Relaxed structures: P63/mmc Sm(0001) on Pnma TiSi(001)

4 cells of Sm(0001) on 2 of TiSi(001), with [2-1-10] along [010]; the film is strained by +3.3% and −0.1% in the plane and −0.9% along its normal. The learned potential PET-MAD placed the film on the substrate, for up to three pairs of terminations. DFT then relaxed up to 6 Å on each side of the interface, with the rest of the substrate held and the rest of the film rigid, and the same atoms of each slab alone.

The interface (Si20Sm16Ti20), relaxed in r2SCAN+rVV10:
56
Lattice="-7.2539 0 0 -3.6269 -6.4998 0 0 0 35.84" pbc="T T F"
Si -8.162 -6.284 7.077
Si -4.535 -6.284 7.077
Ti -6.35 -4.592 7.175
Ti -2.723 -4.592 7.175
Si -8.163 -2.946 8.001
Si -4.536 -2.946 8.001
Ti -6.349 -1.117 8.236
Ti -2.722 -1.117 8.236
Ti -8.162 -5.337 9.524
Ti -4.535 -5.337 9.524
Si -6.348 -3.519 9.559
Si -2.721 -3.519 9.559
Si -6.348 -0.286 10.635
Si -2.721 -0.286 10.635
Ti -8.161 -2.097 10.684
Ti -4.534 -2.097 10.684
Ti -6.347 -4.393 11.972
Ti -2.72 -4.393 11.972
Si -8.161 -6.214 12.055
Si -4.534 -6.214 12.055
Si -8.161 -2.964 13.105
Si -4.534 -2.964 13.105
Ti -6.347 -1.153 13.173
Ti -2.72 -1.153 13.173
Ti -8.159 -5.353 14.463
Ti -4.532 -5.353 14.463
Si -6.347 -3.536 14.558
Si -2.72 -3.536 14.558
Si -6.347 -0.284 15.569
Si -2.72 -0.285 15.57
Ti -8.161 -2.13 15.712
Ti -4.534 -2.13 15.712
Ti -6.345 -4.391 16.953
Ti -2.718 -4.391 16.953
Si -8.159 -6.213 17.067
Si -4.532 -6.213 17.068
Ti -6.345 -1.276 17.968
Ti -2.718 -1.276 17.969
Si -8.159 -3.124 18.261
Si -4.532 -3.124 18.261
Sm -8.162 -5.725 19.969
Sm -4.535 -5.725 19.97
Sm -6.347 -2.617 20.558
Sm -2.72 -2.618 20.559
Sm -6.349 -0.35 23.183
Sm -2.722 -0.351 23.182
Sm -8.163 -3.66 23.297
Sm -4.536 -3.659 23.298
Sm -8.147 -5.734 26.157
Sm -4.52 -5.734 26.157
Sm -6.333 -2.484 26.157
Sm -2.706 -2.484 26.157
Sm -6.333 -4.618 28.907
Sm -2.706 -4.618 28.907
Sm -4.519 -1.368 28.907
Sm -0.893 -1.368 28.907

The strained slab of P63/mmc Sm(0001) alone (Sm16), relaxed in r2SCAN+rVV10:
16
Lattice="-7.2539 0 0 -3.6269 -6.4998 0 0 0 21.6" pbc="T T F"
Sm -8.175 -5.803 6.5
Sm -4.548 -5.803 6.499
Sm -6.362 -2.554 6.499
Sm -2.735 -2.553 6.499
Sm -8.174 -3.69 9.281
Sm -4.547 -3.69 9.281
Sm -6.361 -0.44 9.281
Sm -2.734 -0.44 9.281
Sm -8.146 -5.787 12.232
Sm -4.519 -5.787 12.232
Sm -6.332 -2.537 12.232
Sm -2.705 -2.537 12.232
Sm -6.332 -4.672 14.982
Sm -2.705 -4.672 14.982
Sm -4.518 -1.422 14.982
Sm -0.891 -1.422 14.982
